Relaxed surfaces of AlIrV2O8 (C2/m)

Miller indices refer to the conventional cell with roughly a = 8.2 Å, b = 5.5 Å, c = 6.0 Å, beta = 90.2°. A slab's termination, or an adsorbate's site, needn't be the most stable one. Unless it was free, the lattice is the bulk crystal's, which may come from another functional.

A (11-2) slab (6 Al, 6 Ir, 48 O and 12 V atoms), relaxed in r2SCAN+U:
72
Lattice="9.9249 0 0 -1.2026 10.9884 0 0 0 21.1069" pbc="T T F"
O 1.749 3.881 5.298
O 6.713 3.88 5.298
O 3.633 1.535 6.003
O 8.596 1.535 6.003
V 2.235 2.394 6.239
V 7.198 2.393 6.238
O 2.291 9.84 6.161
O 7.254 9.84 6.161
O 1.265 7.122 6.287
O 6.227 7.122 6.287
O 1.077 1.183 6.46
O 6.04 1.182 6.46
Al 4.713 0.003 6.821
Al 9.676 0.003 6.821
Ir 1.964 5.202 6.751
Ir 6.927 5.202 6.751
V 1.328 8.692 7.007
V 6.29 8.692 7.007
O -0.306 9.51 7.413
O 4.657 9.51 7.412
O 2.574 3.436 7.649
O 7.537 3.436 7.648
O 3.41 6.246 7.566
O 8.372 6.246 7.566
O 1.061 5.396 8.534
O 6.024 5.395 8.534
O 2.142 8.544 8.463
O 7.104 8.544 8.463
O 4.349 0.192 8.624
O 9.311 0.192 8.624
O 0.305 2.831 8.869
O 5.268 2.831 8.869
V -0.631 5.989 8.94
V 4.331 5.989 8.939
Al 1.88 3.834 9.302
Al 6.843 3.834 9.302
Ir 3.76 9.328 9.302
Ir 8.722 9.328 9.302
V 4.392 1.679 9.664
V 9.354 1.679 9.664
O 3.455 4.838 9.735
O 8.418 4.837 9.735
O -0.589 7.476 9.981
O 4.374 7.476 9.98
O 2.7 2.273 10.07
O 7.662 2.273 10.07
O 0.415 10.113 10.141
O 5.378 10.113 10.141
O 0.351 1.422 11.038
O 5.313 1.422 11.038
O 1.186 4.232 10.955
O 6.148 4.233 10.955
O 2.863 9.146 11.191
O 7.825 9.146 11.192
V 1.23 9.964 11.596
V 6.192 9.965 11.596
Al 4.01 7.665 11.783
Al 8.973 7.665 11.783
Ir 1.796 2.467 11.853
Ir 6.758 2.467 11.853
O 2.684 6.485 12.143
O 7.646 6.485 12.144
O 2.496 0.546 12.317
O 7.458 0.547 12.317
V 1.525 5.275 12.365
V 6.487 5.275 12.365
O 0.266 8.817 12.443
O 5.229 8.817 12.443
O 0.127 6.134 12.601
O 5.09 6.135 12.601
O 2.011 3.788 13.306
O 6.973 3.787 13.306

A (11-2) slab with H2O added as an adsorbate (6 Al, 2 H, 6 Ir, 49 O and 12 V atoms), relaxed in r2SCAN+U with the first 24 atoms held:
75
Lattice="9.9249 0 0 -1.2026 10.9884 0 0 0 21.1069" pbc="T T F"
O 1.749 3.881 5.298
O 6.713 3.88 5.298
O 3.633 1.535 6.003
O 8.596 1.535 6.003
V 2.235 2.394 6.239
V 7.198 2.393 6.238
O 2.291 9.84 6.161
O 7.254 9.84 6.161
O 1.265 7.122 6.287
O 6.227 7.122 6.287
O 1.077 1.183 6.46
O 6.04 1.182 6.46
Al 4.713 0.003 6.821
Al 9.676 0.003 6.821
Ir 1.964 5.202 6.751
Ir 6.927 5.202 6.751
V 1.328 8.692 7.007
V 6.29 8.692 7.007
O -0.306 9.51 7.413
O 4.657 9.51 7.412
O 2.574 3.436 7.649
O 7.537 3.436 7.648
O 3.41 6.246 7.566
O 8.372 6.246 7.566
O 1.054 5.389 8.533
O 6.012 5.408 8.537
O 2.141 8.548 8.465
O 7.107 8.536 8.463
O 4.359 0.191 8.624
O 9.3 0.184 8.62
O 0.295 2.813 8.84
O 5.265 2.835 8.867
V -0.632 5.988 8.939
V 4.314 6.008 8.963
Al 1.872 3.82 9.289
Al 6.831 3.853 9.301
Ir 3.767 9.321 9.306
Ir 8.725 9.323 9.297
V 4.396 1.679 9.66
V 9.34 1.677 9.65
O 3.443 4.825 9.718
O 8.41 4.843 9.737
O -0.575 7.477 9.982
O 4.342 7.475 10.04
O 2.693 2.255 10.056
O 7.655 2.287 10.066
O 0.41 10.116 10.129
O 5.397 10.113 10.117
O 1.115 4.168 10.925
O 0.341 1.4 11.018
O 5.314 1.431 11.04
O 6.133 4.254 10.96
O 2.865 9.19 11.173
O 7.87 9.151 11.198
V 1.238 9.978 11.567
V 6.231 9.981 11.563
Ir 1.788 2.443 11.841
Ir 6.759 2.483 11.849
Al 9.006 7.644 11.789
O 2.678 6.325 11.935
Al 3.946 7.688 11.925
O 7.648 6.497 12.16
O 2.508 0.543 12.32
O 7.478 0.563 12.299
V 1.503 5.206 12.312
V 6.477 5.292 12.376
O 5.288 8.843 12.417
O 0.336 8.789 12.463
O 0.149 6.141 12.6
O 5.085 6.142 12.671
O 2.037 3.745 13.292
O 6.977 3.799 13.306
H 2.144 8.194 13.627
O 3.114 8.124 13.685
H 3.461 8.953 14.04

A (11-2) slab with H2O added as an adsorbate (6 Al, 2 H, 6 Ir, 49 O and 12 V atoms), relaxed in r2SCAN+U with the first 24 atoms held:
75
Lattice="9.9249 0 0 -1.2026 10.9884 0 0 0 21.1069" pbc="T T F"
O 1.749 3.881 5.298
O 6.713 3.88 5.298
O 3.633 1.535 6.003
O 8.596 1.535 6.003
V 2.235 2.394 6.239
V 7.198 2.393 6.238
O 2.291 9.84 6.161
O 7.254 9.84 6.161
O 1.265 7.122 6.287
O 6.227 7.122 6.287
O 1.077 1.183 6.46
O 6.04 1.182 6.46
Al 4.713 0.003 6.821
Al 9.676 0.003 6.821
Ir 1.964 5.202 6.751
Ir 6.927 5.202 6.751
V 1.328 8.692 7.007
V 6.29 8.692 7.007
O -0.306 9.51 7.413
O 4.657 9.51 7.412
O 2.574 3.436 7.649
O 7.537 3.436 7.648
O 3.41 6.246 7.566
O 8.372 6.246 7.566
O 1.058 5.397 8.535
O 6.02 5.38 8.531
O 2.135 8.527 8.464
O 7.12 8.563 8.461
O 4.308 0.155 8.595
O 9.303 0.227 8.63
O 5.291 2.787 8.842
O 0.298 2.846 8.891
V -0.631 6.009 8.94
V 4.333 5.977 8.936
Al 1.873 3.844 9.301
Al 6.849 3.82 9.33
Ir 3.755 9.303 9.3
Ir 8.737 9.363 9.298
V 4.356 1.654 9.596
V 9.362 1.701 9.71
O 3.448 4.831 9.73
O 8.393 4.887 9.75
O -0.552 7.514 9.955
O 4.386 7.459 9.988
O 2.691 2.278 10.051
O 0.444 10.137 10.143
O 5.381 10.075 10.129
O 7.741 2.385 10.21
O 5.254 1.277 10.943
O 6.049 4.171 10.941
O 1.181 4.236 10.964
O 0.391 1.406 11.051
O 2.874 9.144 11.184
O 7.858 9.207 11.194
V 6.188 9.937 11.585
V 1.281 9.979 11.584
Al 4.1 7.557 11.812
Al 8.999 7.714 11.752
Ir 6.583 2.344 11.884
Ir 1.835 2.486 11.859
O 7.656 6.572 11.995
O 2.694 6.466 12.139
O 7.368 0.508 12.338
O 2.614 0.582 12.335
V 6.561 5.296 12.251
V 1.53 5.27 12.373
O 0.309 8.839 12.431
O 5.246 8.787 12.441
O 0.146 6.14 12.626
O 5.127 6.119 12.62
H 4.407 1.662 13.133
O 7.185 3.99 13.182
O 2.087 3.779 13.316
O 5.21 2.121 13.457
H 4.933 2.965 13.841

A (11-2) slab (6 Al, 6 Ir, 48 O and 12 V atoms), relaxed in r2SCAN+U with the first 24 atoms held:
72
Lattice="9.9249 0 0 -1.2026 10.9884 0 0 0 21.1069" pbc="T T F"
O 1.749 3.881 5.298
O 6.713 3.88 5.298
O 3.633 1.535 6.003
O 8.596 1.535 6.003
V 2.235 2.394 6.239
V 7.198 2.393 6.238
O 2.291 9.84 6.161
O 7.254 9.84 6.161
O 1.265 7.122 6.287
O 6.227 7.122 6.287
O 1.077 1.183 6.46
O 6.04 1.182 6.46
Al 4.713 0.003 6.821
Al 9.676 0.003 6.821
Ir 1.964 5.202 6.751
Ir 6.927 5.202 6.751
V 1.328 8.692 7.007
V 6.29 8.692 7.007
O -0.306 9.51 7.413
O 4.657 9.51 7.412
O 2.574 3.436 7.649
O 7.537 3.436 7.648
O 3.41 6.246 7.566
O 8.372 6.246 7.566
O 2.142 8.532 8.459
O 7.104 8.531 8.459
O 4.358 0.198 8.611
O 9.321 0.198 8.611
O 1.093 5.388 8.565
O 6.056 5.388 8.565
V -0.606 5.974 8.919
V 4.356 5.974 8.919
O 0.367 2.837 8.952
O 5.329 2.839 8.95
Ir 3.764 9.327 9.25
Ir 8.726 9.326 9.25
Al 1.906 3.842 9.394
Al 6.868 3.843 9.393
V 4.451 1.655 9.7
V 9.412 1.654 9.702
O 3.499 4.828 9.736
O 8.461 4.827 9.735
O -0.577 7.487 9.906
O 4.387 7.487 9.906
O 2.76 2.248 10.067
O 7.721 2.248 10.067
O 0.419 10.084 10.107
O 5.381 10.085 10.107
O 0.341 1.315 11.076
O 5.307 1.314 11.073
O 2.85 9.119 11.129
O 7.812 9.119 11.129
O 1.405 4.093 11.159
O 6.366 4.095 11.158
V 1.208 9.83 11.553
V 6.171 9.832 11.553
Al 3.912 7.755 11.657
Al 8.874 7.754 11.656
Ir 1.969 2.201 11.847
Ir 6.931 2.204 11.849
O 2.53 0.35 12.348
O 7.491 0.352 12.348
O 3.289 6.291 12.262
O 8.251 6.289 12.262
O 0.305 8.621 12.384
O 5.268 8.622 12.385
V 2.441 4.753 12.554
V 7.394 4.757 12.556
O 3.352 3.245 12.816
O 8.298 3.246 12.837
O 1.466 4.966 13.776
O 6.412 4.984 13.769

A (11-2) slab with NH3 added as an adsorbate (6 Al, 3 H, 6 Ir, 1 N, 48 O and 12 V atoms), relaxed in r2SCAN+U with the first 24 atoms held:
76
Lattice="9.9249 0 0 -1.2026 10.9884 0 0 0 21.1069" pbc="T T F"
O 1.749 3.881 5.298
O 6.713 3.88 5.298
O 3.633 1.535 6.003
O 8.596 1.535 6.003
V 2.235 2.394 6.239
V 7.198 2.393 6.238
O 2.291 9.84 6.161
O 7.254 9.84 6.161
O 1.265 7.122 6.287
O 6.227 7.122 6.287
O 1.077 1.183 6.46
O 6.04 1.182 6.46
Al 4.713 0.003 6.821
Al 9.676 0.003 6.821
Ir 1.964 5.202 6.751
Ir 6.927 5.202 6.751
V 1.328 8.692 7.007
V 6.29 8.692 7.007
O -0.306 9.51 7.413
O 4.657 9.51 7.412
O 2.574 3.436 7.649
O 7.537 3.436 7.648
O 3.41 6.246 7.566
O 8.372 6.246 7.566
O 6.03 5.395 8.533
O 2.147 8.539 8.461
O 7.101 8.547 8.464
O 4.355 0.183 8.619
O 9.308 0.201 8.616
O 1.07 5.395 8.551
O 5.278 2.829 8.863
O 0.31 2.853 8.899
V -0.628 5.985 8.937
V 4.339 5.984 8.932
Al 1.889 3.834 9.338
Al 6.847 3.834 9.303
Ir 3.766 9.324 9.295
Ir 8.717 9.336 9.292
V 4.406 1.671 9.654
V 9.353 1.684 9.667
O 3.477 4.829 9.732
O 8.415 4.843 9.745
O 2.713 2.229 10.029
O -0.604 7.486 9.953
O 4.394 7.474 9.971
O 7.659 2.281 10.085
O 0.417 10.097 10.141
O 5.378 10.115 10.141
O 0.359 1.389 11.02
O 5.305 1.422 11.048
O 6.135 4.237 10.954
O 1.293 4.188 11.05
O 2.873 9.133 11.189
O 7.82 9.158 11.183
V 1.229 9.921 11.593
V 6.19 9.972 11.595
Al 8.951 7.661 11.744
Ir 1.836 2.401 11.842
Al 4.025 7.666 11.759
Ir 6.747 2.474 11.859
O 2.649 6.522 12.099
O 7.589 6.524 12.149
O 2.51 0.479 12.334
O 7.448 0.551 12.33
V 6.456 5.288 12.358
O 0.073 6.13 12.433
O 5.233 8.816 12.446
V 1.529 5.327 12.477
O 0.251 8.783 12.456
O 5.04 6.133 12.623
O 2.056 3.628 13.267
O 6.959 3.844 13.321
N 1.706 5.798 14.577
H 1.486 6.769 14.766
H 2.655 5.593 14.872
H 1.082 5.2 15.107
